Relaxed surfaces of La6Rh5 (P-31m)

Miller indices refer to the conventional cell with roughly a = 7.5 Å, c = 6.0 Å. A slab's termination, or an adsorbate's site, needn't be the most stable one. Unless it was free, the lattice is the bulk crystal's, which may come from another functional.

A (0001) slab (12 La and 10 Rh atoms), relaxed in r2SCAN:
22
Lattice="7.5317 0 0 -3.7659 6.5227 0 0 0 27.695" pbc="T T F"
Rh 3.766 2.174 8.251
La 2.527 0.03 9.315
La 6.242 2.173 9.315
La 2.529 4.319 9.315
Rh 0 0 10.661
Rh 0 4.348 10.73
Rh 3.766 2.174 11.005
La 1.22 2.198 12.304
La -2.473 4.367 12.304
La 1.252 6.481 12.304
Rh 0 4.348 13.804
Rh 3.766 2.174 13.891
La 2.514 0.042 15.391
La 6.238 2.156 15.391
La 2.545 4.325 15.391
Rh 0 4.348 16.69
Rh 0 0 17.034
Rh 3.766 2.174 16.965
La 1.237 2.203 18.38
La -2.476 4.35 18.38
La 1.239 6.492 18.38
Rh 0 4.348 19.444

A (0001) slab (12 La and 10 Rh atoms), relaxed in r2SCAN with the first 11 atoms held:
22
Lattice="7.5317 0 0 -3.7659 6.5227 0 0 0 26.1573" pbc="T T F"
La 5.012 0 10.772
La 1.26 2.182 10.772
La -2.506 4.34 10.772
Rh 3.766 2.174 12.31
Rh 0 4.348 12.31
La 2.52 0 13.847
La -1.26 2.182 13.847
La 2.506 4.34 13.847
Rh 0 0 15.324
Rh 3.766 2.174 15.324
Rh 0 4.348 15.324
La 2.52 0 7.861
La -1.26 2.182 7.861
La 2.506 4.34 7.861
Rh 0 0 9.158
Rh 3.766 2.174 9.232
Rh 0 4.348 9.232
La 5.016 0 16.96
La 1.258 2.179 16.96
La -2.508 4.344 16.96
Rh 3.766 2.174 18.011
Rh 0 4.348 18.011

A (11-20) slab (18 La and 15 Rh atoms), relaxed in r2SCAN:
33
Lattice="6.0275 0 0 0 13.0454 0 0 0 25.6916" pbc="T T F"
La 1.607 2.321 8.04
La 1.386 6.523 7.957
La 1.607 10.724 8.04
Rh 3.062 4.333 9.018
Rh 6.001 4.334 9.034
Rh 3.062 8.713 9.018
Rh 6.001 8.711 9.034
Rh 2.766 0 9.076
La 4.454 6.523 10.316
La 4.475 2.197 10.361
La 4.475 10.848 10.361
La 1.522 0 11.607
La 1.529 4.355 11.576
La 1.529 8.69 11.576
Rh 0 2.185 12.846
Rh 3.014 2.191 12.846
Rh 3.014 6.523 12.846
Rh 0 10.861 12.846
Rh 3.014 10.854 12.846
La 4.505 0 14.085
La 4.499 4.355 14.115
La 4.499 8.69 14.115
La 1.553 2.197 15.331
La 1.553 10.848 15.331
La 1.574 6.523 15.376
Rh 3.262 0 16.616
Rh 0.027 4.334 16.658
Rh 2.966 4.333 16.673
Rh 0.027 8.711 16.658
Rh 2.966 8.713 16.673
La 4.421 2.321 17.652
La 4.642 6.523 17.735
La 4.421 10.724 17.652

A (10-10) slab (24 La and 20 Rh atoms), relaxed in r2SCAN:
44
Lattice="6.0275 0 0 0 15.0635 0 0 0 28.6854" pbc="T T F"
La 4.311 2.52 8.105
La 1.716 12.543 8.105
Rh 3.014 0 8.168
Rh 5.979 3.744 9.893
Rh 2.883 3.795 9.909
Rh 0.049 11.319 9.893
Rh 3.144 11.268 9.909
La 4.55 6.121 10.018
La 1.477 8.942 10.018
La 1.501 1.222 10.093
La 4.526 13.842 10.093
La 1.541 5.041 12.119
Rh 0 7.532 12.07
Rh 3.014 7.532 12.05
La 4.487 10.023 12.119
La 4.469 2.535 12.167
La 1.559 12.529 12.167
Rh 0 0 12.253
Rh 3.014 0 12.273
La 1.535 1.295 14.343
Rh 3.019 3.843 14.343
La 4.479 6.324 14.343
La 1.549 8.74 14.343
Rh 3.009 11.22 14.343
La 4.493 13.768 14.343
Rh 0 0 16.433
Rh 3.014 0 16.413
La 4.469 2.535 16.518
La 1.559 12.529 16.518
La 1.541 5.041 16.566
Rh 0 7.532 16.615
Rh 3.014 7.532 16.635
La 4.487 10.023 16.566
La 1.501 1.222 18.592
La 4.526 13.842 18.592
La 4.55 6.121 18.667
La 1.477 8.942 18.667
Rh 5.979 3.744 18.792
Rh 2.883 3.795 18.777
Rh 0.049 11.319 18.792
Rh 3.144 11.268 18.777
Rh 3.014 0 20.517
La 4.311 2.52 20.581
La 1.716 12.543 20.581
